Relaxed crystal structures

LaHfO (P4/nmm), relaxed in r2SCAN:
{"group": "P4/nmm", "origin": 2, "cell": {"a": 3.328, "c": 12.052}, "sites": [["La", "2c", 0.25, 0.25, 0.1323], ["Hf", "2c", 0.25, 0.25, 0.5789], ["O", "2c", 0.25, 0.25, 0.9214]]}

LaHfO (P-3), relaxed in r2SCAN:
{"group": "P-3", "cell": {"a": 6.373, "c": 39.292}, "sites": [["La", "6g", 0.3334, 0.0007, 0.0377], ["La", "2c", 0, 0, 0.112], ["La", "2d", "1/3", "2/3", 0.112], ["La", "2d", "2/3", "1/3", 0.1121], ["La", "6g", 0.6687, 0.002, 0.1879], ["La", "6g", 0.3336, -0.0016, 0.2619], ["O", "1a", 0, 0, 0], ["O", "2d", "1/3", "2/3", 0.0001], ["O", "6g", 0.6662, -0.0006, 0.0749], ["O", "6g", 0.3331, -0.0015, 0.1499], ["O", "2c", 0, 0, 0.2228], ["O", "2d", "1/3", "2/3", 0.2227], ["O", "2d", "2/3", "1/3", 0.223], ["Hf", "2d", "1/3", "2/3", 0.3365], ["Hf", "6g", 0.8132, 0.1542, 0.3394], ["Hf", "2d", "2/3", "1/3", 0.4033], ["Hf", "6g", 0.1739, 0.8384, 0.4022], ["Hf", "2d", "1/3", "2/3", 0.4665], ["Hf", "6g", 0.8297, 0.1643, 0.4672], ["O", "2c", 0, 0, 0.37], ["O", "1b", 0, 0, 0.5]]}

LaHfO (Pmma), relaxed in r2SCAN:
{"group": "Pmma", "cell": {"a": 5.118, "b": 54.679, "c": 5.272}, "sites": [["La", "2e", 0.25, 0, 0.7496], ["O", "2e", 0.25, 0, 0.2499], ["La", "4k", 0.25, 0.047, 0.2499], ["O", "4k", 0.25, 0.0468, 0.7501], ["La", "4k", 0.25, 0.0936, 0.7501], ["O", "4k", 0.25, 0.0942, 0.2497], ["La", "4k", 0.25, 0.1411, 0.2511], ["O", "4k", 0.25, 0.14, 0.7515], ["La", "4k", 0.25, 0.1869, 0.7492], ["O", "4k", 0.25, 0.1891, 0.2491], ["La", "4k", 0.25, 0.2358, 0.2478], ["O", "4k", 0.25, 0.233, 0.7449], ["La", "4k", 0.25, 0.2815, 0.7602], ["O", "4k", 0.25, 0.2831, 0.255], ["Hf", "4k", 0.25, 0.3226, 0.3078], ["Hf", "4k", 0.25, 0.3521, 0.8243], ["Hf", "4k", 0.25, 0.3815, 0.3255], ["Hf", "4k", 0.25, 0.4109, 0.8256], ["Hf", "4k", 0.25, 0.4405, 0.3258], ["Hf", "4k", 0.25, 0.4702, 0.8255], ["Hf", "2f", 0.25, 0.5, 0.3256]]}

LaHfO (P-3), relaxed in r2SCAN:
{"group": "P-3", "cell": {"a": 6.391, "c": 40.333}, "sites": [["La", "6g", 0.3332, 0.0001, 0.044], ["La", "2c", 0, 0, 0.1153], ["La", "2d", "1/3", "2/3", 0.1153], ["La", "2d", "2/3", "1/3", 0.1152], ["La", "6g", 0.6668, 0.0007, 0.1898], ["La", "6g", 0.3312, -0.0026, 0.2607], ["O", "6g", 0.6667, -0.0001, 0.082], ["O", "6g", 0.3325, -0.0003, 0.1524], ["O", "2c", 0, 0, 0.2229], ["O", "2d", "1/3", "2/3", 0.2238], ["O", "2d", "2/3", "1/3", 0.2244], ["O", "6g", 0.5104, 0.0111, 0.3135], ["Hf", "2d", "1/3", "2/3", 0.341], ["Hf", "6g", 0.8305, 0.165, 0.3447], ["Hf", "2d", "2/3", "1/3", 0.4048], ["Hf", "6g", 0.169, 0.8305, 0.4044], ["Hf", "2d", "1/3", "2/3", 0.4689], ["Hf", "6g", 0.8339, 0.1665, 0.4694]]}

LaHfO (P3), relaxed in r2SCAN:
{"group": "P3", "cell": {"a": 6.362, "c": 39.626}, "sites": [["La", "3d", 0.3333, 0, 0.0374], ["La", "3d", 0.6666, -0.0005, 0.9621], ["La", "1a", 0, 0, 0.1109], ["La", "1b", "1/3", "2/3", 0.1109], ["La", "1c", "2/3", "1/3", 0.111], ["La", "1a", 0, 0, 0.8885], ["La", "1b", "1/3", "2/3", 0.8885], ["La", "1c", "2/3", "1/3", 0.8886], ["La", "3d", 0.667, 0.0009, 0.1866], ["La", "3d", 0.332, -0.0014, 0.8128], ["La", "3d", 0.3318, -0.0029, 0.2596], ["La", "3d", 0.6665, -0.0004, 0.7397], ["O", "1a", 0, 0, -0.0002], ["O", "1b", "1/3", "2/3", -0.0001], ["O", "1c", "2/3", "1/3", -0.0002], ["O", "3d", 0.6665, 0, 0.074], ["O", "3d", 0.3338, 0.0005, 0.9253], ["O", "3d", 0.3324, -0.0008, 0.149], ["O", "3d", 0.6666, 0.001, 0.8508], ["O", "1a", 0, 0, 0.2204], ["O", "1b", "1/3", "2/3", 0.221], ["O", "1c", "2/3", "1/3", 0.2218], ["O", "1a", 0, 0, 0.7784], ["O", "1b", "1/3", "2/3", 0.7783], ["O", "1c", "2/3", "1/3", 0.7782], ["O", "3d", 0.5096, 0.0113, 0.3137], ["Hf", "1b", "1/3", "2/3", 0.3415], ["Hf", "3d", 0.8307, 0.165, 0.3455], ["Hf", "1c", "2/3", "1/3", 0.4067], ["Hf", "3d", 0.1691, 0.8306, 0.4064], ["Hf", "1b", "1/3", "2/3", 0.4721], ["Hf", "3d", 0.8334, 0.1662, 0.4726], ["Hf", "1c", "2/3", "1/3", 0.5355], ["Hf", "3d", 0.1677, 0.8343, 0.5351], ["Hf", "1b", "1/3", "2/3", 0.6007], ["Hf", "3d", 0.8288, 0.1637, 0.6013], ["Hf", "1c", "2/3", "1/3", 0.6638], ["Hf", "3d", 0.1782, 0.8428, 0.6618]]}

LaHfO (P21/m), relaxed in r2SCAN:
{"group": "P2_1/m", "cell": {"a": 8.239, "b": 5.128, "c": 35.064, "beta": 91.78}, "sites": [["La", "2e", 0.8517, 0.75, 0.0116], ["O", "2e", 0.8518, 0.25, 0.0114], ["La", "2e", 0.5551, 0.25, 0.0351], ["O", "2e", 0.556, 0.75, 0.0342], ["La", "2e", 0.2594, 0.75, 0.0582], ["O", "2e", 0.2578, 0.25, 0.057], ["La", "2e", 0.9625, 0.25, 0.081], ["O", "2e", 0.9593, 0.75, 0.0806], ["La", "2e", 0.6637, 0.75, 0.104], ["O", "2e", 0.6674, 0.25, 0.1059], ["La", "2e", 0.3675, 0.25, 0.1263], ["O", "2e", 0.3713, 0.75, 0.129], ["La", "2e", 0.0712, 0.75, 0.1496], ["O", "2e", 0.0724, 0.25, 0.1513], ["La", "2e", 0.7776, 0.25, 0.1753], ["O", "2e", 0.7778, 0.75, 0.1735], ["La", "2e", 0.483, 0.75, 0.1983], ["O", "2e", 0.4772, 0.25, 0.1943], ["La", "2e", 0.1835, 0.25, 0.2204], ["O", "2e", 0.1787, 0.75, 0.216], ["La", "2e", 0.8866, 0.75, 0.2467], ["O", "2e", 0.8941, 0.25, 0.2484], ["La", "2e", 0.5915, 0.25, 0.2662], ["O", "2e", 0.5992, 0.75, 0.2689], ["La", "2e", 0.2851, 0.75, 0.2858], ["O", "2e", 0.2766, 0.25, 0.2897], ["Hf", "2e", 0.0224, 0.25, 0.3073], ["Hf", "2e", 0.632, 0.75, 0.3306], ["Hf", "2e", 0.3966, 0.25, 0.345], ["Hf", "2e", 0.9854, 0.75, 0.3572], ["Hf", "2e", 0.7679, 0.25, 0.3706], ["Hf", "2e", 0.3469, 0.75, 0.3912], ["Hf", "2e", 0.126, 0.25, 0.3995], ["Hf", "2e", 0.7077, 0.75, 0.4195], ["Hf", "2e", 0.4886, 0.25, 0.4316], ["Hf", "2e", 0.0662, 0.75, 0.4487], ["Hf", "2e", 0.8496, 0.25, 0.4607], ["Hf", "2e", 0.4291, 0.75, 0.4796], ["Hf", "2e", 0.2102, 0.25, 0.4903]]}

LaHfO (P21/m), relaxed in r2SCAN:
{"group": "P2_1/m", "cell": {"a": 3.875, "b": 4.248, "c": 9.063, "beta": 90.85}, "sites": [["La", "2e", 0.2462, 0.25, 0.3656], ["Hf", "2e", 0.7499, 0.25, 0.987], ["O", "2e", 0.7502, 0.25, 0.5113]]}

LaHfO (Pbcm), relaxed in r2SCAN:
{"group": "Pbcm", "cell": {"a": 8.656, "b": 5.249, "c": 5.156}, "sites": [["La", "4d", 0.1429, 0.0084, 0.25], ["O", "4d", 0.1647, 0.4999, 0.25], ["Hf", "4d", 0.4089, 0.5535, 0.25]]}

LaHfO (Pbcm), relaxed in r2SCAN:
{"group": "Pbcm", "cell": {"a": 50.462, "b": 5.273, "c": 5.122}, "sites": [["La", "4d", 0.0245, 0.5, 0.25], ["O", "4d", 0.0264, -0.0001, 0.25], ["La", "4d", 0.0765, -0.0002, 0.25], ["O", "4d", 0.0759, 0.4997, 0.25], ["La", "4d", 0.1274, 0.5008, 0.25], ["O", "4d", 0.1264, 0.0015, 0.25], ["La", "4d", 0.1768, 0.9993, 0.25], ["O", "4d", 0.1795, 0.4993, 0.25], ["La", "4d", 0.2301, 0.498, 0.25], ["O", "4d", 0.2268, 0.9948, 0.25], ["La", "4d", 0.2794, 0.0102, 0.25], ["O", "4d", 0.2814, 0.5049, 0.25], ["Hf", "4d", 0.3239, 0.5575, 0.25], ["Hf", "4d", 0.356, 0.0742, 0.25], ["Hf", "4d", 0.3879, 0.5758, 0.25], ["Hf", "4d", 0.4196, 0.076, 0.25], ["Hf", "4d", 0.4517, 0.5758, 0.25], ["Hf", "4d", 0.4839, 0.0759, 0.25]]}

LaHfO (Pmma), relaxed in r2SCAN+rVV10:
{"group": "Pmma", "cell": {"a": 5.1, "b": 54.487, "c": 5.249}, "sites": [["La", "2e", 0.25, 0, 0.7496], ["O", "2e", 0.25, 0, 0.2499], ["La", "4k", 0.25, 0.0469, 0.2499], ["O", "4k", 0.25, 0.0468, 0.75], ["La", "4k", 0.25, 0.0937, 0.7501], ["O", "4k", 0.25, 0.0941, 0.2499], ["La", "4k", 0.25, 0.1411, 0.2511], ["O", "4k", 0.25, 0.1401, 0.7514], ["La", "4k", 0.25, 0.1869, 0.7492], ["O", "4k", 0.25, 0.189, 0.2492], ["La", "4k", 0.25, 0.2358, 0.2479], ["O", "4k", 0.25, 0.2331, 0.7451], ["La", "4k", 0.25, 0.2815, 0.76], ["O", "4k", 0.25, 0.2831, 0.255], ["Hf", "4k", 0.25, 0.3226, 0.3074], ["Hf", "4k", 0.25, 0.3522, 0.824], ["Hf", "4k", 0.25, 0.3816, 0.3253], ["Hf", "4k", 0.25, 0.411, 0.8254], ["Hf", "4k", 0.25, 0.4405, 0.3256], ["Hf", "4k", 0.25, 0.4702, 0.8253], ["Hf", "2f", 0.25, 0.5, 0.3254]]}
